Relaxed surfaces of HfZn (Pm-3m)

Miller indices refer to the conventional cell with roughly a = 3.3 Å. A slab's termination, or an adsorbate's site, needn't be the most stable one. Unless it was free, the lattice is the bulk crystal's, which may come from another functional.

A (100) slab (3 Hf and 3 Zn atoms), relaxed in RPBE with the first 3 atoms held:
6
Lattice="3.3343 0 0 0 3.3343 0 0 0 23.3357" pbc="T T F"
Hf 0 0 6.322
Zn 1.667 1.667 7.884
Hf 0 0 9.584
Zn 1.667 1.667 11.262
Hf 0 0 12.993
Zn 1.667 1.667 14.631

A (100) slab with Cl added as an adsorbate (1 Cl, 12 Hf and 12 Zn atoms), relaxed in RPBE with the first 12 atoms held:
25
Lattice="6.6686 0 0 0 6.6686 0 0 0 23.3357" pbc="T T F"
Zn 1.667 1.667 6.214
Zn 5.001 1.667 6.214
Zn 1.667 5.001 6.214
Zn 5.001 5.001 6.214
Hf 0 0 7.854
Hf 3.334 0 7.854
Hf 0 3.334 7.854
Hf 3.334 3.334 7.854
Zn 1.667 1.667 9.584
Zn 5.001 1.667 9.584
Zn 1.667 5.001 9.584
Zn 5.001 5.001 9.584
Hf 3.334 0.013 11.288
Hf 0 3.347 11.254
Hf 3.334 3.322 11.288
Hf 0 6.655 11.254
Zn 1.515 1.667 12.977
Zn 5.154 1.667 12.977
Zn 1.625 5.001 13.017
Zn 5.044 5.001 13.017
Hf 3.334 0.084 14.439
Hf 3.334 3.251 14.439
Hf 0 3.397 14.718
Hf 0 6.605 14.718
Cl 0 5.001 16.747

A (100) slab with Cl added as an adsorbate (1 Cl, 12 Hf and 12 Zn atoms), relaxed in RPBE with the first 12 atoms held:
25
Lattice="6.6686 0 0 0 6.6686 0 0 0 23.3357" pbc="T T F"
Zn 1.667 1.667 6.214
Zn 5.001 1.667 6.214
Zn 1.667 5.001 6.214
Zn 5.001 5.001 6.214
Hf 0 0 7.854
Hf 3.334 0 7.854
Hf 0 3.334 7.854
Hf 3.334 3.334 7.854
Zn 1.667 1.667 9.584
Zn 5.001 1.667 9.584
Zn 1.667 5.001 9.584
Zn 5.001 5.001 9.584
Hf 0 0 11.228
Hf 3.334 0 11.284
Hf 0 3.334 11.284
Hf 3.334 3.334 11.29
Zn 1.598 1.598 12.983
Zn 5.071 1.598 12.983
Zn 1.598 5.071 12.983
Zn 5.071 5.071 12.983
Hf 3.334 3.334 14.42
Hf 3.334 0 14.526
Hf 0 3.334 14.526
Hf 0 0 14.815
Cl 0 0 17.187

A (100) slab with OH added as an adsorbate (1 H, 12 Hf, 1 O and 12 Zn atoms), relaxed in RPBE with the first 12 atoms held:
26
Lattice="6.6686 0 0 0 6.6686 0 0 0 23.3357" pbc="T T F"
Zn 1.667 1.667 6.214
Zn 5.001 1.667 6.214
Zn 1.667 5.001 6.214
Zn 5.001 5.001 6.214
Hf 0 0 7.854
Hf 3.334 0 7.854
Hf 0 3.334 7.854
Hf 3.334 3.334 7.854
Zn 1.667 1.667 9.584
Zn 5.001 1.667 9.584
Zn 1.667 5.001 9.584
Zn 5.001 5.001 9.584
Hf 3.347 0.007 11.296
Hf 6.655 0.007 11.296
Hf 0.005 3.328 11.253
Hf 3.33 3.328 11.253
Zn 5.001 1.851 13.035
Zn 5.001 4.832 12.979
Zn 1.667 4.931 12.993
Zn 1.667 1.754 13.053
Hf 3.401 6.646 14.419
Hf 6.602 6.646 14.419
Hf 0.087 3.378 14.791
Hf 3.247 3.378 14.791
O 1.667 3.328 16.293
H 1.667 4.071 16.924

A (100) slab with OH added as an adsorbate (1 H, 12 Hf, 1 O and 12 Zn atoms), relaxed in RPBE with the first 12 atoms held:
26
Lattice="6.6686 0 0 0 6.6686 0 0 0 23.3357" pbc="T T F"
Zn 1.667 1.667 6.214
Zn 5.001 1.667 6.214
Zn 1.667 5.001 6.214
Zn 5.001 5.001 6.214
Hf 0 0 7.854
Hf 3.334 0 7.854
Hf 0 3.334 7.854
Hf 3.334 3.334 7.854
Zn 1.667 1.667 9.584
Zn 5.001 1.667 9.584
Zn 1.667 5.001 9.584
Zn 5.001 5.001 9.584
Hf 0 0.001 11.222
Hf 3.335 0 11.289
Hf 0 3.333 11.289
Hf 3.334 3.334 11.303
Zn 1.579 1.577 12.999
Zn 5.09 1.577 13
Zn 1.577 5.091 12.993
Zn 5.092 5.09 12.995
Hf 3.335 3.338 14.4
Hf 0.003 3.335 14.506
Hf 3.333 6.663 14.506
Hf 0.001 0.001 14.938
O 0 0.04 16.864
H 0.008 0.103 17.823
